Relaxed structures from a DFT study of Pd on Nb's site in Nb (Im-3m)

They can include metastable forms and reference structures, such as a clean host or a free molecule. Learned potentials proposed many of the starting structures, and made any amorphous part.

A periodic cell (Nb215Pd), relaxed in r2SCAN:
216
Lattice="-9.9131 9.9131 9.9131 9.9131 -9.9131 9.9131 9.9131 9.9131 -9.9131" pbc="T T T"
Nb 8.258 8.258 -8.258
Nb 6.605 6.605 -6.605
Nb 9.913 6.617 -6.617
Nb 6.617 9.913 -6.617
Nb 4.957 4.957 -4.957
Nb 8.261 4.959 -4.959
Nb 11.565 4.959 -4.959
Nb 4.959 8.261 -4.959
Nb 8.266 8.266 -4.971
Nb 4.959 11.565 -4.959
Nb 3.308 3.308 -3.308
Nb 6.606 3.302 -3.302
Nb 9.913 3.304 -3.304
Nb 13.22 3.302 -3.302
Nb 3.302 6.606 -3.302
Nb 6.611 6.611 -3.307
Nb 9.913 6.61 -3.309
Nb 3.304 9.913 -3.304
Nb 6.61 9.913 -3.309
Nb 3.302 13.22 -3.302
Nb 1.655 1.655 -1.655
Nb 8.258 1.653 -1.653
Nb 11.569 1.653 -1.653
Nb 4.954 4.954 -1.652
Nb 8.26 4.957 -1.653
Nb 11.566 4.957 -1.653
Nb 1.653 8.258 -1.653
Nb 4.957 8.26 -1.653
Nb 8.26 8.26 -1.656
Nb 1.653 11.569 -1.653
Nb 4.957 11.566 -1.653
Nb 4.943 1.647 -1.647
Nb 14.884 1.647 -1.647
Nb 1.647 4.943 -1.647
Nb 1.647 14.884 -1.647
Pd 0 0 0
Nb 3.293 0 0
Nb 6.622 0 0
Nb 9.913 0 0
Nb 13.205 0 0
Nb 16.533 0 0
Nb 0 3.293 0
Nb 3.296 3.296 0
Nb 6.604 3.303 0
Nb 9.913 3.305 0
Nb 13.222 3.303 0
Nb 0 6.622 0
Nb 3.303 6.604 0
Nb 6.609 6.609 0
Nb 9.913 6.608 0
Nb 0 9.913 0
Nb 3.305 9.913 0
Nb 6.608 9.913 0
Nb 0 13.205 0
Nb 3.303 13.222 0
Nb 0 16.533 0
Nb 4.943 -1.647 1.647
Nb 14.884 -1.647 1.647
Nb 4.943 1.647 1.647
Nb 14.884 1.647 1.647
Nb -1.647 4.943 1.647
Nb 1.647 4.943 1.647
Nb -1.647 14.884 1.647
Nb 1.647 14.884 1.647
Nb 1.655 -1.655 1.655
Nb 8.258 -1.653 1.653
Nb 11.569 -1.653 1.653
Nb -1.655 1.655 1.655
Nb 1.655 1.655 1.655
Nb 8.258 1.653 1.653
Nb 11.569 1.653 1.653
Nb 4.954 4.954 1.652
Nb 8.26 4.957 1.653
Nb 11.566 4.957 1.653
Nb -1.653 8.258 1.653
Nb 1.653 8.258 1.653
Nb 4.957 8.26 1.653
Nb 8.26 8.26 1.656
Nb -1.653 11.569 1.653
Nb 1.653 11.569 1.653
Nb 4.957 11.566 1.653
Nb 3.308 -3.308 3.308
Nb 6.606 -3.302 3.302
Nb 9.913 -3.304 3.304
Nb 13.22 -3.302 3.302
Nb 0 0 3.293
Nb 3.296 0 3.296
Nb 6.604 0 3.303
Nb 9.913 0 3.305
Nb 13.222 0 3.303
Nb -3.308 3.308 3.308
Nb 0 3.296 3.296
Nb 3.308 3.308 3.308
Nb 6.606 3.302 3.302
Nb 9.913 3.304 3.304
Nb 13.22 3.302 3.302
Nb -3.302 6.606 3.302
Nb 0 6.604 3.303
Nb 3.302 6.606 3.302
Nb 6.611 6.611 3.307
Nb 9.913 6.61 3.309
Nb -3.304 9.913 3.304
Nb 0 9.913 3.305
Nb 3.304 9.913 3.304
Nb 6.61 9.913 3.309
Nb -3.302 13.22 3.302
Nb 0 13.222 3.303
Nb 3.302 13.22 3.302
Nb 1.647 -1.647 4.943
Nb -1.647 1.647 4.943
Nb 1.647 1.647 4.943
Nb 4.957 -4.957 4.957
Nb 8.261 -4.959 4.959
Nb 11.565 -4.959 4.959
Nb 4.954 -1.652 4.954
Nb 8.26 -1.653 4.957
Nb 11.566 -1.653 4.957
Nb 4.954 1.652 4.954
Nb 8.26 1.653 4.957
Nb 11.566 1.653 4.957
Nb -4.957 4.957 4.957
Nb -1.652 4.954 4.954
Nb 1.652 4.954 4.954
Nb 4.957 4.957 4.957
Nb 8.261 4.959 4.959
Nb 11.565 4.959 4.959
Nb -4.959 8.261 4.959
Nb -1.653 8.26 4.957
Nb 1.653 8.26 4.957
Nb 4.959 8.261 4.959
Nb 8.266 8.266 4.971
Nb -4.959 11.565 4.959
Nb -1.653 11.566 4.957
Nb 1.653 11.566 4.957
Nb 4.959 11.565 4.959
Nb 6.605 -6.605 6.605
Nb 9.913 -6.617 6.617
Nb 3.302 -3.302 6.606
Nb 6.611 -3.307 6.611
Nb 9.913 -3.309 6.61
Nb 0 0 6.622
Nb 3.303 0 6.604
Nb 6.609 0 6.609
Nb 9.913 0 6.608
Nb -3.302 3.302 6.606
Nb 0 3.303 6.604
Nb 3.302 3.302 6.606
Nb 6.611 3.307 6.611
Nb 9.913 3.309 6.61
Nb -6.605 6.605 6.605
Nb -3.307 6.611 6.611
Nb 0 6.609 6.609
Nb 3.307 6.611 6.611
Nb 6.605 6.605 6.605
Nb 9.913 6.617 6.617
Nb -6.617 9.913 6.617
Nb -3.309 9.913 6.61
Nb 0 9.913 6.608
Nb 3.309 9.913 6.61
Nb 6.617 9.913 6.617
Nb 8.258 -8.258 8.258
Nb 4.959 -4.959 8.261
Nb 8.266 -4.971 8.266
Nb 1.653 -1.653 8.258
Nb 4.957 -1.653 8.26
Nb 8.26 -1.656 8.26
Nb -1.653 1.653 8.258
Nb 1.653 1.653 8.258
Nb 4.957 1.653 8.26
Nb 8.26 1.656 8.26
Nb -4.959 4.959 8.261
Nb -1.653 4.957 8.26
Nb 1.653 4.957 8.26
Nb 4.959 4.959 8.261
Nb 8.266 4.971 8.266
Nb -8.258 8.258 8.258
Nb -4.971 8.266 8.266
Nb -1.656 8.26 8.26
Nb 1.656 8.26 8.26
Nb 4.971 8.266 8.266
Nb 8.258 8.258 8.258
Nb 6.617 -6.617 9.913
Nb 3.304 -3.304 9.913
Nb 6.61 -3.309 9.913
Nb 0 0 9.913
Nb 3.305 0 9.913
Nb 6.608 0 9.913
Nb -3.304 3.304 9.913
Nb 0 3.305 9.913
Nb 3.304 3.304 9.913
Nb 6.61 3.309 9.913
Nb -6.617 6.617 9.913
Nb -3.309 6.61 9.913
Nb 0 6.608 9.913
Nb 3.309 6.61 9.913
Nb 6.617 6.617 9.913
Nb 4.959 -4.959 11.565
Nb 1.653 -1.653 11.569
Nb 4.957 -1.653 11.566
Nb -1.653 1.653 11.569
Nb 1.653 1.653 11.569
Nb 4.957 1.653 11.566
Nb -4.959 4.959 11.565
Nb -1.653 4.957 11.566
Nb 1.653 4.957 11.566
Nb 4.959 4.959 11.565
Nb 3.302 -3.302 13.22
Nb 0 0 13.205
Nb 3.303 0 13.222
Nb -3.302 3.302 13.22
Nb 0 3.303 13.222
Nb 3.302 3.302 13.22
Nb 1.647 -1.647 14.884
Nb -1.647 1.647 14.884
Nb 1.647 1.647 14.884
Nb 0 0 16.533
